Relaxed crystal structures

Lu3O3ClF2 (P-3m1), relaxed in PBE:
{"group": "P-3m1", "cell": {"a": 3.749, "c": 22.828}, "sites": [["Lu", "2d", "1/3", "2/3", 0.061], ["Lu", "2c", 0, 0, 0.215], ["Lu", "2d", "2/3", "1/3", 0.3374], ["O", "2d", "2/3", "1/3", 0.0372], ["O", "2d", "2/3", "1/3", 0.239], ["O", "2c", 0, 0, 0.313], ["F", "2c", 0, 0, 0.1078], ["F", "2d", "1/3", "2/3", 0.1681], ["Cl", "2d", "1/3", "2/3", 0.4128]]}

Lu2BiO4Cl (Cmcm), relaxed in PBE:
{"group": "Cmcm", "cell": {"a": 3.776, "b": 12.392, "c": 10.955}, "sites": [["Lu", "8f", 0, 0.1366, 0.0283], ["Bi", "4c", 0, 0.4298, 0.25], ["O", "8f", 0, 0.0186, 0.6239], ["O", "8f", 0, 0.3191, 0.0567], ["Cl", "4c", 0, 0.6714, 0.25]]}

LaLu2O4Cl (Cmcm), relaxed in PBE:
{"group": "Cmcm", "cell": {"a": 3.859, "b": 12.099, "c": 11.126}, "sites": [["Lu", "8f", 0, 0.1361, 0.0258], ["La", "4c", 0, 0.4254, 0.25], ["O", "8f", 0, 0.0184, 0.6247], ["O", "8f", 0, 0.3218, 0.0543], ["Cl", "4c", 0, 0.6842, 0.25]]}

Bi3O3ClF2 (P4/nmm), relaxed in PBE:
{"group": "P4/nmm", "origin": 2, "cell": {"a": 3.85, "c": 20.843}, "sites": [["Bi", "2c", 0.25, 0.25, 0.0614], ["Bi", "2c", 0.25, 0.25, 0.7664], ["Bi", "2c", 0.25, 0.25, 0.3573], ["O", "2a", 0.75, 0.25, 0], ["O", "4f", 0.75, 0.25, 0.2951], ["F", "2c", 0.25, 0.25, 0.8943], ["F", "2c", 0.25, 0.25, 0.1892], ["Cl", "2c", 0.25, 0.25, 0.5744]]}

Bi3O3ClF2 (P4/nmm), relaxed in PBE:
{"group": "P4/nmm", "origin": 2, "cell": {"a": 3.82, "c": 21.327}, "sites": [["Bi", "2c", 0.25, 0.25, 0.0603], ["Bi", "2c", 0.25, 0.25, 0.7068], ["Bi", "2c", 0.25, 0.25, 0.4152], ["O", "2a", 0.75, 0.25, 0], ["O", "4f", 0.75, 0.25, 0.3545], ["F", "2c", 0.25, 0.25, 0.8996], ["F", "2c", 0.25, 0.25, 0.5415], ["Cl", "2c", 0.25, 0.25, 0.2267]]}

Bi3O3ClF2 (Pmn21), relaxed in PBE:
{"group": "Pmn2_1", "cell": {"a": 3.832, "b": 20.694, "c": 3.97}, "sites": [["Bi", "2a", 0, 0.0617, 0], ["Bi", "2a", 0, 0.3627, 0.0245], ["Bi", "2a", 0, 0.7609, 0.0051], ["O", "2a", 0, 0.0026, 0.5354], ["O", "2a", 0, 0.3023, 0.541], ["O", "2a", 0, 0.701, 0.5352], ["Cl", "2a", 0, 0.5696, 0.0507], ["F", "2a", 0, 0.1897, 0.1688], ["F", "2a", 0, 0.8886, 0.1734]]}

Bi3O3ClF2 (Aem2), relaxed in PBE:
{"group": "Aem2", "cell": {"a": 20.783, "b": 5.487, "c": 5.493}, "sites": [["Bi", "4c", 0.0616, 0.25, 0.25], ["Bi", "4c", 0.361, 0.25, 0.2692], ["Bi", "4c", 0.7625, 0.25, 0.2518], ["O", "4a", 0, 0, 0.026], ["O", "8d", 0.2991, 0.0013, 0.0248], ["F", "4c", 0.1904, 0.25, 0.3409], ["F", "4c", 0.8912, 0.25, 0.3425], ["Cl", "4c", 0.5713, 0.25, 0.2794]]}
